Relaxed structures: Lu2Ge2O7

In Lu2Ge2O7, one Ge atom in 8 was replaced by Al, Ga or Sb. All runs used one cell of 44 atoms, in which the atoms and the lattice relaxed.

Lu2Ge2O7 (Fd-3m), relaxed in r2SCAN:
{"group": "Fd-3m", "origin": 2, "cell": {"a": 9.815}, "sites": [["Ge", "16c", 0, 0, 0], ["Lu", "16d", 0, 0, 0.5], ["O", "8b", 0.125, 0.125, 0.625], ["O", "48f", 0.0782, 0.375, 0.375]]}

Lu2Ge2O7 (Fd-3m), relaxed in r2SCAN+D3(BJ)-ATM+SOC:
{"group": "Fd-3m", "origin": 2, "cell": {"a": 9.796}, "sites": [["Ge", "16c", 0, 0, 0], ["Lu", "16d", 0, 0, 0.5], ["O", "8b", 0.125, 0.125, 0.625], ["O", "48f", 0.0783, 0.375, 0.375]]}

Lu2Ge2O7 (Fd-3m), relaxed in HSE06:
{"group": "Fd-3m", "origin": 2, "cell": {"a": 9.817}, "sites": [["Ge", "16c", 0, 0, 0], ["Lu", "16d", 0, 0, 0.5], ["O", "8b", 0.125, 0.125, 0.625], ["O", "48f", 0.0778, 0.375, 0.375]]}

Al substituting for Ge in Lu2Ge2O7 (Fd-3m), 1 in 8, relaxed in r2SCAN:
{"group": "P2/m", "cell": {"a": 6.93, "b": 6.944, "c": 9.809, "beta": 90.21}, "sites": [["Al", "1a", 0, 0, 0], ["Ge", "1d", 0.5, 0, 0], ["Ge", "1f", 0, 0.5, 0.5], ["Ge", "1h", 0.5, 0.5, 0.5], ["Ge", "4o", 0.2477, 0.2498, 0.2487], ["Lu", "1b", 0, 0.5, 0], ["Lu", "1c", 0, 0, 0.5], ["Lu", "1e", 0.5, 0.5, 0], ["Lu", "1g", 0.5, 0, 0.5], ["Lu", "4o", 0.2472, 0.2467, 0.7539], ["O", "2m", 0.2497, 0, 0.3283], ["O", "2m", 0.2505, 0, 0.6252], ["O", "2m", 0.2522, 0, 0.9218], ["O", "2n", 0.25, 0.5, 0.8751], ["O", "2n", 0.2504, 0.5, 0.5785], ["O", "2n", 0.2513, 0.5, 0.1719], ["O", "4o", 0.0461, 0.2043, 0.1258], ["O", "4o", 0.0468, 0.2967, 0.3758], ["O", "4o", 0.4519, 0.2964, 0.3751], ["O", "4o", 0.4522, 0.2044, 0.1249]]}

Al substituting for Ge in Lu2Ge2O7 (Fd-3m), 1 in 8, relaxed in PBEsol:
{"group": "P2/m", "cell": {"a": 6.93, "b": 6.945, "c": 9.809, "beta": 90.23}, "sites": [["Al", "1a", 0, 0, 0], ["Ge", "1d", 0.5, 0, 0], ["Ge", "1f", 0, 0.5, 0.5], ["Ge", "1h", 0.5, 0.5, 0.5], ["Ge", "4o", 0.2476, 0.2497, 0.2485], ["Lu", "1b", 0, 0.5, 0], ["Lu", "1c", 0, 0, 0.5], ["Lu", "1e", 0.5, 0.5, 0], ["Lu", "1g", 0.5, 0, 0.5], ["Lu", "4o", 0.2471, 0.2465, 0.7542], ["O", "2m", 0.2497, 0, 0.3296], ["O", "2m", 0.2505, 0, 0.6252], ["O", "2m", 0.2518, 0, 0.9208], ["O", "2n", 0.25, 0.5, 0.8751], ["O", "2n", 0.2504, 0.5, 0.58], ["O", "2n", 0.2512, 0.5, 0.1704], ["O", "4o", 0.0447, 0.2051, 0.1256], ["O", "4o", 0.0454, 0.2953, 0.3758], ["O", "4o", 0.4532, 0.295, 0.3752], ["O", "4o", 0.4538, 0.2057, 0.1249]]}

Al substituting for Ge in Lu2Ge2O7 (Fd-3m), 1 in 8, relaxed in r2SCAN+D3(BJ)-ATM+SOC:
{"group": "P2/m", "cell": {"a": 6.916, "b": 6.929, "c": 9.788, "beta": 90.21}, "sites": [["Al", "1a", 0, 0, 0], ["Ge", "1d", 0.5, 0, 0], ["Ge", "1f", 0, 0.5, 0.5], ["Ge", "1h", 0.5, 0.5, 0.5], ["Ge", "4o", 0.2477, 0.2498, 0.2487], ["Lu", "1b", 0, 0.5, 0], ["Lu", "1c", 0, 0, 0.5], ["Lu", "1e", 0.5, 0.5, 0], ["Lu", "1g", 0.5, 0, 0.5], ["Lu", "4o", 0.2471, 0.2467, 0.7539], ["O", "2m", 0.2497, 0, 0.3284], ["O", "2m", 0.2505, 0, 0.6251], ["O", "2m", 0.2522, 0, 0.9216], ["O", "2n", 0.25, 0.5, 0.8751], ["O", "2n", 0.2503, 0.5, 0.5787], ["O", "2n", 0.2513, 0.5, 0.1717], ["O", "4o", 0.0459, 0.2044, 0.1258], ["O", "4o", 0.0467, 0.2966, 0.3757], ["O", "4o", 0.4521, 0.2963, 0.3751], ["O", "4o", 0.4524, 0.2045, 0.1249]]}

Al substituting for Ge in Lu2Ge2O7 (Fd-3m), 1 in 8, relaxed in HSE06:
{"group": "P2/m", "cell": {"a": 6.936, "b": 6.949, "c": 9.811, "beta": 90.18}, "sites": [["Al", "1a", 0, 0, 0], ["Ge", "1d", 0.5, 0, 0], ["Ge", "1f", 0, 0.5, 0.5], ["Ge", "1h", 0.5, 0.5, 0.5], ["Ge", "4o", 0.2483, 0.2494, 0.2491], ["Lu", "1b", 0, 0.5, 0], ["Lu", "1c", 0, 0, 0.5], ["Lu", "1e", 0.5, 0.5, 0], ["Lu", "1g", 0.5, 0, 0.5], ["Lu", "4o", 0.2496, 0.2481, 0.7523], ["O", "2m", 0.2501, 0, 0.3281], ["O", "2m", 0.2503, 0, 0.6251], ["O", "2m", 0.2518, 0, 0.9226], ["O", "2n", 0.25, 0.5, 0.5777], ["O", "2n", 0.25, 0.5, 0.8749], ["O", "2n", 0.2514, 0.5, 0.172], ["O", "4o", 0.0474, 0.2036, 0.1258], ["O", "4o", 0.0474, 0.2972, 0.3757], ["O", "4o", 0.4523, 0.2973, 0.375], ["O", "4o", 0.4527, 0.2037, 0.1251]]}

Ga substituting for Ge in Lu2Ge2O7 (Fd-3m), 1 in 8, relaxed in r2SCAN:
{"group": "P2/m", "cell": {"a": 6.949, "b": 6.96, "c": 9.835, "beta": 90.18}, "sites": [["Ga", "1a", 0, 0, 0], ["Ge", "1d", 0.5, 0, 0], ["Ge", "1f", 0, 0.5, 0.5], ["Ge", "1h", 0.5, 0.5, 0.5], ["Ge", "4o", 0.2481, 0.2507, 0.2497], ["Lu", "1b", 0, 0.5, 0], ["Lu", "1c", 0, 0, 0.5], ["Lu", "1e", 0.5, 0.5, 0], ["Lu", "1g", 0.5, 0, 0.5], ["Lu", "4o", 0.249, 0.2476, 0.7529], ["O", "2m", 0.2489, 0, 0.3279], ["O", "2m", 0.2503, 0, 0.6246], ["O", "2m", 0.2575, 0, 0.917], ["O", "2n", 0.2506, 0.5, 0.5786], ["O", "2n", 0.2511, 0.5, 0.8752], ["O", "2n", 0.2542, 0.5, 0.1734], ["O", "4o", 0.0439, 0.2115, 0.1288], ["O", "4o", 0.0475, 0.297, 0.377], ["O", "4o", 0.4494, 0.2045, 0.1243], ["O", "4o", 0.4522, 0.2961, 0.3755]]}

Ga substituting for Ge in Lu2Ge2O7 (Fd-3m), 1 in 8, relaxed in PBEsol:
{"group": "P2/m", "cell": {"a": 6.947, "b": 6.962, "c": 9.834, "beta": 90.22}, "sites": [["Ga", "1a", 0, 0, 0], ["Ge", "1d", 0.5, 0, 0], ["Ge", "1f", 0, 0.5, 0.5], ["Ge", "1h", 0.5, 0.5, 0.5], ["Ge", "4o", 0.2479, 0.2506, 0.2496], ["Lu", "1b", 0, 0.5, 0], ["Lu", "1c", 0, 0, 0.5], ["Lu", "1e", 0.5, 0.5, 0], ["Lu", "1g", 0.5, 0, 0.5], ["Lu", "4o", 0.2491, 0.2475, 0.753], ["O", "2m", 0.2489, 0, 0.3292], ["O", "2m", 0.2504, 0, 0.6247], ["O", "2m", 0.2571, 0, 0.9158], ["O", "2n", 0.2507, 0.5, 0.58], ["O", "2n", 0.251, 0.5, 0.8751], ["O", "2n", 0.2541, 0.5, 0.1718], ["O", "4o", 0.0424, 0.2125, 0.1286], ["O", "4o", 0.046, 0.2955, 0.3769], ["O", "4o", 0.4508, 0.2059, 0.1243], ["O", "4o", 0.4534, 0.2947, 0.3755]]}

Ga substituting for Ge in Lu2Ge2O7 (Fd-3m), 1 in 8, relaxed in r2SCAN+D3(BJ)-ATM+SOC:
{"group": "P2/m", "cell": {"a": 6.934, "b": 6.946, "c": 9.814, "beta": 90.19}, "sites": [["Ga", "1a", 0, 0, 0], ["Ge", "1d", 0.5, 0, 0], ["Ge", "1f", 0, 0.5, 0.5], ["Ge", "1h", 0.5, 0.5, 0.5], ["Ge", "4o", 0.248, 0.2507, 0.2497], ["Lu", "1b", 0, 0.5, 0], ["Lu", "1c", 0, 0, 0.5], ["Lu", "1e", 0.5, 0.5, 0], ["Lu", "1g", 0.5, 0, 0.5], ["Lu", "4o", 0.2489, 0.2476, 0.7529], ["O", "2m", 0.2489, 0, 0.3279], ["O", "2m", 0.2504, 0, 0.6246], ["O", "2m", 0.2574, 0, 0.9168], ["O", "2n", 0.2506, 0.5, 0.5788], ["O", "2n", 0.2511, 0.5, 0.8752], ["O", "2n", 0.2542, 0.5, 0.1732], ["O", "4o", 0.0437, 0.2117, 0.1287], ["O", "4o", 0.0474, 0.2968, 0.3769], ["O", "4o", 0.4495, 0.2046, 0.1243], ["O", "4o", 0.4523, 0.296, 0.3755]]}

Ga substituting for Ge in Lu2Ge2O7 (Fd-3m), 1 in 8, relaxed in HSE06:
{"group": "P2/m", "cell": {"a": 6.955, "b": 6.96, "c": 9.839, "beta": 90.13}, "sites": [["Ga", "1a", 0, 0, 0], ["Ge", "1d", 0.5, 0, 0], ["Ge", "1f", 0, 0.5, 0.5], ["Ge", "1h", 0.5, 0.5, 0.5], ["Ge", "4o", 0.2491, 0.2507, 0.2503], ["Lu", "1b", 0, 0.5, 0], ["Lu", "1c", 0, 0, 0.5], ["Lu", "1e", 0.5, 0.5, 0], ["Lu", "1g", 0.5, 0, 0.5], ["Lu", "4o", 0.25, 0.2484, 0.7519], ["O", "2m", 0.2489, 0, 0.3274], ["O", "2m", 0.2501, 0, 0.6244], ["O", "2m", 0.2575, 0, 0.9159], ["O", "2n", 0.2504, 0.5, 0.5777], ["O", "2n", 0.2513, 0.5, 0.8752], ["O", "2n", 0.2542, 0.5, 0.1744], ["O", "4o", 0.0445, 0.2115, 0.1289], ["O", "4o", 0.0478, 0.2974, 0.3768], ["O", "4o", 0.4491, 0.2037, 0.124], ["O", "4o", 0.4522, 0.2965, 0.3754]]}

Sb substituting for Ge in Lu2Ge2O7 (Fd-3m), 1 in 8, relaxed in r2SCAN:
{"group": "P2/m", "cell": {"a": 7.006, "b": 7.0, "c": 9.908, "beta": 90.11}, "sites": [["Ge", "1b", 0, 0.5, 0], ["Ge", "1e", 0.5, 0.5, 0], ["Ge", "1g", 0.5, 0, 0.5], ["Ge", "4o", 0.2506, 0.2539, 0.2468], ["Lu", "1a", 0, 0, 0], ["Lu", "1d", 0.5, 0, 0], ["Lu", "1f", 0, 0.5, 0.5], ["Lu", "1h", 0.5, 0.5, 0.5], ["Lu", "4o", 0.2541, 0.2536, 0.7541], ["O", "2m", 0.2467, 0, 0.1731], ["O", "2m", 0.2498, 0, 0.8766], ["O", "2m", 0.2656, 0, 0.5927], ["O", "2n", 0.2516, 0.5, 0.9215], ["O", "2n", 0.2533, 0.5, 0.6251], ["O", "2n", 0.2599, 0.5, 0.3233], ["O", "4o", 0.0401, 0.2232, 0.3664], ["O", "4o", 0.0492, 0.2978, 0.1212], ["O", "4o", 0.4423, 0.2038, 0.3779], ["O", "4o", 0.454, 0.2956, 0.1238], ["Sb", "1c", 0, 0, 0.5]]}

Sb substituting for Ge in Lu2Ge2O7 (Fd-3m), 1 in 8, relaxed in PBEsol:
{"group": "P2/m", "cell": {"a": 7.005, "b": 7.002, "c": 9.909, "beta": 90.06}, "sites": [["Ge", "1b", 0, 0.5, 0], ["Ge", "1e", 0.5, 0.5, 0], ["Ge", "1g", 0.5, 0, 0.5], ["Ge", "4o", 0.2507, 0.2537, 0.2469], ["Lu", "1a", 0, 0, 0], ["Lu", "1d", 0.5, 0, 0], ["Lu", "1f", 0, 0.5, 0.5], ["Lu", "1h", 0.5, 0.5, 0.5], ["Lu", "4o", 0.2542, 0.2535, 0.7541], ["O", "2m", 0.247, 0, 0.1716], ["O", "2m", 0.25, 0, 0.8765], ["O", "2m", 0.265, 0, 0.5937], ["O", "2n", 0.2515, 0.5, 0.9203], ["O", "2n", 0.2529, 0.5, 0.6252], ["O", "2n", 0.2595, 0.5, 0.3251], ["O", "4o", 0.0391, 0.2238, 0.3666], ["O", "4o", 0.0474, 0.2962, 0.1215], ["O", "4o", 0.4443, 0.2052, 0.3778], ["O", "4o", 0.4554, 0.2943, 0.1238], ["Sb", "1c", 0, 0, 0.5]]}

Sb substituting for Ge in Lu2Ge2O7 (Fd-3m), 1 in 8, relaxed in r2SCAN+D3(BJ)-ATM+SOC:
{"group": "P2/m", "cell": {"a": 6.991, "b": 6.987, "c": 9.889, "beta": 90.08}, "sites": [["Ge", "1b", 0, 0.5, 0], ["Ge", "1e", 0.5, 0.5, 0], ["Ge", "1g", 0.5, 0, 0.5], ["Ge", "4o", 0.2505, 0.2539, 0.2468], ["Lu", "1a", 0, 0, 0], ["Lu", "1d", 0.5, 0, 0], ["Lu", "1f", 0, 0.5, 0.5], ["Lu", "1h", 0.5, 0.5, 0.5], ["Lu", "4o", 0.2542, 0.2536, 0.7541], ["O", "2m", 0.2467, 0, 0.1732], ["O", "2m", 0.2499, 0, 0.8766], ["O", "2m", 0.2656, 0, 0.5931], ["O", "2n", 0.2516, 0.5, 0.9215], ["O", "2n", 0.2533, 0.5, 0.6251], ["O", "2n", 0.2599, 0.5, 0.3234], ["O", "4o", 0.0398, 0.2235, 0.3663], ["O", "4o", 0.0491, 0.2977, 0.1212], ["O", "4o", 0.4421, 0.2038, 0.378], ["O", "4o", 0.454, 0.2956, 0.1238], ["Sb", "1c", 0, 0, 0.5]]}

Sb substituting for Ge in Lu2Ge2O7 (Fd-3m), 1 in 8, relaxed in HSE06:
{"group": "P2/m", "cell": {"a": 7.012, "b": 6.999, "c": 9.909, "beta": 90.19}, "sites": [["Ge", "1b", 0, 0.5, 0], ["Ge", "1e", 0.5, 0.5, 0], ["Ge", "1g", 0.5, 0, 0.5], ["Ge", "4o", 0.2509, 0.254, 0.2467], ["Lu", "1a", 0, 0, 0], ["Lu", "1d", 0.5, 0, 0], ["Lu", "1f", 0, 0.5, 0.5], ["Lu", "1h", 0.5, 0.5, 0.5], ["Lu", "4o", 0.2541, 0.2538, 0.7541], ["O", "2m", 0.247, 0, 0.1735], ["O", "2m", 0.2496, 0, 0.8764], ["O", "2m", 0.2652, 0, 0.5912], ["O", "2n", 0.2516, 0.5, 0.9217], ["O", "2n", 0.2534, 0.5, 0.6249], ["O", "2n", 0.2601, 0.5, 0.3226], ["O", "4o", 0.0414, 0.2224, 0.3668], ["O", "4o", 0.05, 0.2982, 0.1212], ["O", "4o", 0.4426, 0.2033, 0.3775], ["O", "4o", 0.4537, 0.2961, 0.1236], ["Sb", "1c", 0, 0, 0.5]]}
